Relaxed surfaces of Co2GaPb (Fm-3m)

Miller indices refer to the conventional cell with roughly a = 6.1 Å. A slab's termination, or an adsorbate's site, needn't be the most stable one. Unless it was free, the lattice is the bulk crystal's, which may come from another functional.

A (110) slab (8 Co, 4 Ga and 4 Pb atoms, net moment 6.2 μB), relaxed in RPBE with the first 8 atoms held:
16
Lattice="4.4284 0 0 0 6.2627 0 0 0 21.0626" pbc="T T F"
Pb 2.214 0 9.424
Co 0 1.566 9.424
Ga 2.214 3.131 9.424
Co 0 4.697 9.424
Ga 0 0 11.638
Co 2.214 1.566 11.638
Pb 0 3.131 11.638
Co 2.214 4.697 11.638
Pb 0 3.131 6.757
Ga 0 0 7.238
Co 2.214 1.603 7.394
Co 2.214 4.66 7.394
Co 0 1.528 13.668
Co 0 4.734 13.668
Ga 2.214 3.131 13.825
Pb 2.214 0 14.306

A (110) slab (8 Co, 4 Ga and 4 Pb atoms, net moment 7.1 μB), relaxed in RPBE with the first 8 atoms held:
16
Lattice="4.4284 0 0 0 6.2627 0 0 0 21.0626" pbc="T T F"
Pb 0 3.131 5.507
Ga 0 0 5.988
Co 2.214 1.603 6.144
Co 2.214 4.66 6.144
Pb 2.214 0 8.174
Co 0 1.566 8.174
Ga 2.214 3.131 8.174
Co 0 4.697 8.174
Pb 0 3.131 10.273
Co 2.214 1.374 10.52
Co 2.214 4.888 10.52
Ga 0 0 10.575
Co 0 1.72 12.458
Co 0 4.543 12.458
Ga 2.214 3.131 12.557
Pb 2.214 0 13.191

A (110) slab with O added as an adsorbate (16 Co, 8 Ga, 1 O and 8 Pb atoms, net moment 13 μB), relaxed in RPBE with the first 16 atoms held:
33
Lattice="4.4284 6.2627 0 -4.4284 6.2627 0 0 0 21.0626" pbc="T T F"
Pb 0 3.131 5.507
Pb 0 9.394 5.507
Ga 0 0 5.988
Ga 0 6.263 5.988
Co -2.214 4.66 6.144
Co 2.214 4.66 6.144
Co -2.214 7.866 6.144
Co 2.214 7.866 6.144
Co 0 1.566 8.174
Ga -2.214 3.131 8.174
Ga 2.214 3.131 8.174
Co 0 4.697 8.174
Pb -2.214 6.263 8.174
Pb 2.214 6.263 8.174
Co 0 7.828 8.174
Co 0 10.96 8.174
Pb -0.076 3.131 10.296
Pb 0.093 9.394 10.276
Co 2.211 4.688 10.41
Co -2.217 7.837 10.41
Ga -0.005 0.055 10.503
Ga -0.005 6.208 10.503
Co -2.225 4.985 10.574
Co 2.204 7.541 10.574
Co -0.065 7.776 12.383
Co -0.065 11.012 12.383
Co -0.258 1.748 12.541
Co -0.258 4.514 12.541
Ga -1.961 9.394 12.546
Ga 1.944 9.394 12.565
Pb 2.091 6.196 13.15
Pb -2.338 6.329 13.15
O 0.724 3.131 13.416

A (110) slab (16 Co, 8 Ga and 8 Pb atoms, net moment 13.6 μB), relaxed in RPBE with the first 16 atoms held:
32
Lattice="4.4284 6.2627 0 -4.4284 6.2627 0 0 0 21.0626" pbc="T T F"
Pb 0 3.131 5.507
Pb 0 9.394 5.507
Ga 0 0 5.988
Ga 0 6.263 5.988
Co -2.214 4.66 6.144
Co 2.214 4.66 6.144
Co -2.214 7.866 6.144
Co 2.214 7.866 6.144
Co 0 1.566 8.174
Ga -2.214 3.131 8.174
Ga 2.214 3.131 8.174
Co 0 4.697 8.174
Pb -2.214 6.263 8.174
Pb 2.214 6.263 8.174
Co 0 7.828 8.174
Co 0 10.96 8.174
Pb 0.013 3.131 10.276
Pb -0.034 9.394 10.272
Co -2.226 4.834 10.473
Co 2.203 4.902 10.52
Co -2.226 7.623 10.52
Co 2.202 7.691 10.473
Ga -0.01 6.265 10.563
Ga 4.419 6.26 10.563
Co -0.027 1.702 12.45
Co -0.027 4.561 12.45
Co -0.039 7.982 12.455
Ga 2.188 9.394 12.539
Co -0.039 10.806 12.455
Ga 2.18 3.131 12.574
Pb -2.244 6.246 13.169
Pb 2.185 6.279 13.169
